Relaxed structures: Pnma PbCl2(001) on R-3c Al2O3(01-12)

2 cells of PbCl2(001) on 3 of Al2O3(01-12), with [010] along [2-1-10]; the film is strained by +5.0% and +1.4% in the plane and −2.9% along its normal. The learned potential PET-MAD placed the film on the substrate, for up to three pairs of terminations. DFT then relaxed up to 6 Å on each side of the interface, with the rest of the substrate held and the rest of the film rigid, and the same atoms of each slab alone.

The interface (60 Al, 32 Cl, 90 O and 16 Pb atoms), relaxed in r2SCAN+rVV10:
198
Lattice="4.7491 0 0 0 15.3436 0 0 0 48" pbc="T T F"
O 3.141 1.017 7.012
O 3.983 3.575 7.014
O 3.141 6.132 7.012
O 3.983 8.689 7.014
O 3.141 11.246 7.012
O 3.983 13.803 7.014
Al 4.614 0.123 7.421
Al 2.51 2.68 7.421
Al 4.614 5.237 7.421
Al 2.51 7.795 7.421
Al 4.614 10.352 7.421
Al 2.51 12.909 7.421
O 0.93 1.597 7.927
O 1.445 4.154 7.927
O 0.93 6.712 7.927
O 1.445 9.268 7.927
O 0.93 11.826 7.927
O 1.445 14.383 7.927
Al 2.357 0.474 8.702
Al 0.019 3.032 8.703
Al 2.357 5.589 8.702
Al 0.019 8.146 8.703
Al 2.357 10.703 8.702
Al 0.019 13.261 8.703
O 3.11 2.291 9.152
O 4.014 4.849 9.152
O 3.11 7.406 9.152
O 4.014 9.964 9.152
O 3.11 12.521 9.152
O 4.014 15.078 9.152
O 1.638 0.562 10.428
O 0.736 3.118 10.429
O 1.638 5.676 10.428
O 0.736 8.232 10.429
O 1.638 10.791 10.428
O 0.736 13.347 10.429
Al 2.376 2.348 10.814
Al 4.748 4.905 10.815
Al 2.376 7.463 10.814
Al 4.748 10.02 10.815
Al 2.376 12.577 10.814
Al 4.748 15.134 10.815
O 3.829 1.233 11.522
O 3.295 3.791 11.522
O 3.829 6.348 11.522
O 3.295 8.905 11.522
O 3.829 11.462 11.522
O 3.295 14.02 11.522
Al 2.375 0.119 12.23
Al 0 2.676 12.23
Al 2.375 5.233 12.23
Al 0 7.79 12.23
Al 2.375 10.348 12.23
Al 0 12.905 12.23
O 1.647 1.909 12.585
O 0.727 4.466 12.585
O 1.647 7.023 12.585
O 0.727 9.58 12.585
O 1.647 12.138 12.585
O 0.727 14.695 12.585
O 3.102 0.206 13.931
O 4.022 2.763 13.931
O 3.102 5.32 13.931
O 4.022 7.878 13.931
O 3.102 10.435 13.931
O 4.022 12.992 13.931
Al 2.375 1.996 14.286
Al 0 4.553 14.286
Al 2.375 7.11 14.286
Al 0 9.668 14.286
Al 2.375 12.225 14.286
Al 0 14.782 14.286
O 0.92 0.881 14.994
O 1.454 3.438 14.994
O 0.92 5.996 14.994
O 1.454 8.553 14.994
O 0.92 11.11 14.994
O 1.454 13.667 14.994
Al 0 2.323 15.702
Al 2.375 4.881 15.702
Al 0 7.438 15.702
Al 2.375 9.995 15.702
Al 0 12.552 15.702
Al 2.375 15.11 15.702
O 3.102 1.556 16.057
O 4.022 4.114 16.057
O 3.102 6.671 16.057
O 4.022 9.228 16.057
O 3.102 11.785 16.057
O 4.022 14.343 16.057
O 0.727 2.411 17.403
O 1.647 4.968 17.403
O 0.727 7.525 17.403
O 1.647 10.082 17.403
O 0.727 12.64 17.403
O 1.647 15.197 17.403
Al 2.375 1.643 17.758
Al 0 4.201 17.758
Al 2.375 6.758 17.758
Al 0 9.315 17.758
Al 2.375 11.873 17.758
Al 0 14.43 17.758
O 3.287 3.084 18.447
O 3.836 10.756 18.447
O 3.827 0.527 18.45
O 3.824 5.642 18.46
O 3.297 8.199 18.45
O 3.3 13.314 18.46
Al 4.745 1.972 19.154
Al 2.363 4.519 19.175
Al 4.742 7.082 19.173
Al 2.379 9.644 19.154
Al 0.012 12.191 19.175
Al 2.382 14.753 19.173
O 1.632 1.197 19.548
O 0.742 8.869 19.548
O 0.712 3.757 19.553
O 1.631 6.314 19.556
O 1.663 11.429 19.553
O 0.743 13.986 19.556
O 3.993 2.014 20.813
O 3.065 4.567 20.848
O 3.13 9.686 20.813
O 4.059 12.24 20.848
O 4.001 7.166 20.852
O 3.123 14.837 20.852
Al 2.348 1.285 21.255
Al 4.713 3.864 21.277
Al 2.342 6.357 21.283
Al 0.027 8.957 21.255
Al 2.411 11.537 21.277
Al 0.033 14.029 21.283
O 1.416 2.702 22.016
O 0.881 5.283 22.036
O 0.958 10.375 22.015
O 1.494 12.955 22.037
O 0.954 0.16 22.055
O 1.421 7.832 22.054
Al 4.649 1.637 22.482
Al 2.474 9.309 22.482
Al 4.594 6.739 22.593
Al 2.53 14.411 22.594
Al 2.42 4.2 22.71
Al 4.703 11.871 22.711
O 3.101 5.878 22.932
O 4.023 13.55 22.932
O 3.165 0.77 23.033
O 3.941 3.265 22.967
O 3.958 8.441 23.033
O 3.182 10.937 22.967
Cl 1.475 3.95 24.884
Cl 0.897 11.621 24.884
Pb 3.312 1.878 25.456
Pb 3.807 9.55 25.456
Cl 4.056 6.542 25.724
Cl 3.06 14.213 25.722
Cl 1.012 1.116 26.905
Cl 1.357 8.788 26.905
Pb 1.83 5.788 27.195
Pb 0.536 13.46 27.195
Cl 3.535 3.591 27.843
Cl 3.585 11.262 27.843
Cl 3.536 7.647 29.252
Cl 3.577 15.318 29.251
Pb 1.176 1.964 29.89
Pb 1.176 9.636 29.89
Cl 1.184 5.066 30.053
Cl 1.184 12.738 30.053
Cl 3.552 2.889 31.341
Cl 3.552 10.561 31.341
Pb 3.553 5.988 31.499
Pb 3.553 13.659 31.499
Cl 1.179 0.261 32.12
Cl 1.179 7.933 32.12
Cl 1.178 4.096 33.661
Cl 1.178 11.768 33.661
Pb 3.559 2.152 34.289
Pb 3.559 9.823 34.289
Cl 3.557 6.723 34.448
Cl 3.557 14.395 34.448
Cl 1.182 1.225 35.736
Cl 1.182 8.896 35.736
Pb 1.187 5.797 35.897
Pb 1.187 13.469 35.897
Cl 3.556 3.872 36.504
Cl 3.556 11.544 36.504
Cl 3.553 7.522 38.022
Cl 3.553 15.194 38.022
Pb 1.162 1.905 38.859
Cl 1.176 4.9 38.874
Pb 1.162 9.576 38.859
Cl 1.176 12.572 38.874
Pb 3.543 5.955 40.175
Pb 3.543 13.626 40.175
Cl 3.548 2.746 40.251
Cl 3.548 10.418 40.251
Cl 1.175 7.651 40.935
Cl 1.175 15.322 40.935

The strained slab of Pnma PbCl2(001) alone (32 Cl and 16 Pb atoms), relaxed in r2SCAN+rVV10:
48
Lattice="4.7491 0 0 0 15.3436 0 0 0 30.24" pbc="T T F"
Cl 1.184 3.793 7.077
Cl 1.183 11.468 7.079
Pb 3.561 2.096 7.841
Cl 3.557 6.549 7.762
Pb 3.561 9.766 7.843
Cl 3.555 14.225 7.761
Cl 1.185 1.039 9.136
Cl 1.185 8.711 9.139
Pb 1.183 5.718 9.158
Pb 1.177 13.389 9.159
Cl 3.557 3.651 10.003
Cl 3.559 11.323 10.004
Cl 3.559 0.002 11.512
Cl 3.556 7.675 11.512
Pb 1.177 1.928 12.118
Pb 1.177 9.599 12.118
Cl 1.185 5.03 12.281
Cl 1.185 12.701 12.281
Cl 3.553 2.852 13.569
Cl 3.553 10.524 13.569
Pb 3.554 5.951 13.727
Pb 3.554 13.623 13.727
Cl 1.18 0.224 14.348
Cl 1.18 7.896 14.348
Cl 1.179 4.06 15.889
Cl 1.179 11.732 15.889
Pb 3.559 2.115 16.517
Pb 3.559 9.787 16.517
Cl 3.558 6.686 16.676
Cl 3.558 14.358 16.676
Cl 1.183 1.188 17.964
Cl 1.183 8.86 17.964
Pb 1.188 5.761 18.125
Pb 1.188 13.433 18.125
Cl 3.557 3.836 18.732
Cl 3.557 11.507 18.732
Cl 3.554 7.486 20.25
Cl 3.554 15.157 20.25
Pb 1.163 1.868 21.087
Cl 1.177 4.864 21.102
Pb 1.163 9.54 21.087
Cl 1.177 12.536 21.102
Pb 3.544 5.918 22.403
Pb 3.544 13.59 22.403
Cl 3.549 2.71 22.479
Cl 3.549 10.381 22.479
Cl 1.176 7.614 23.163
Cl 1.176 15.286 23.163
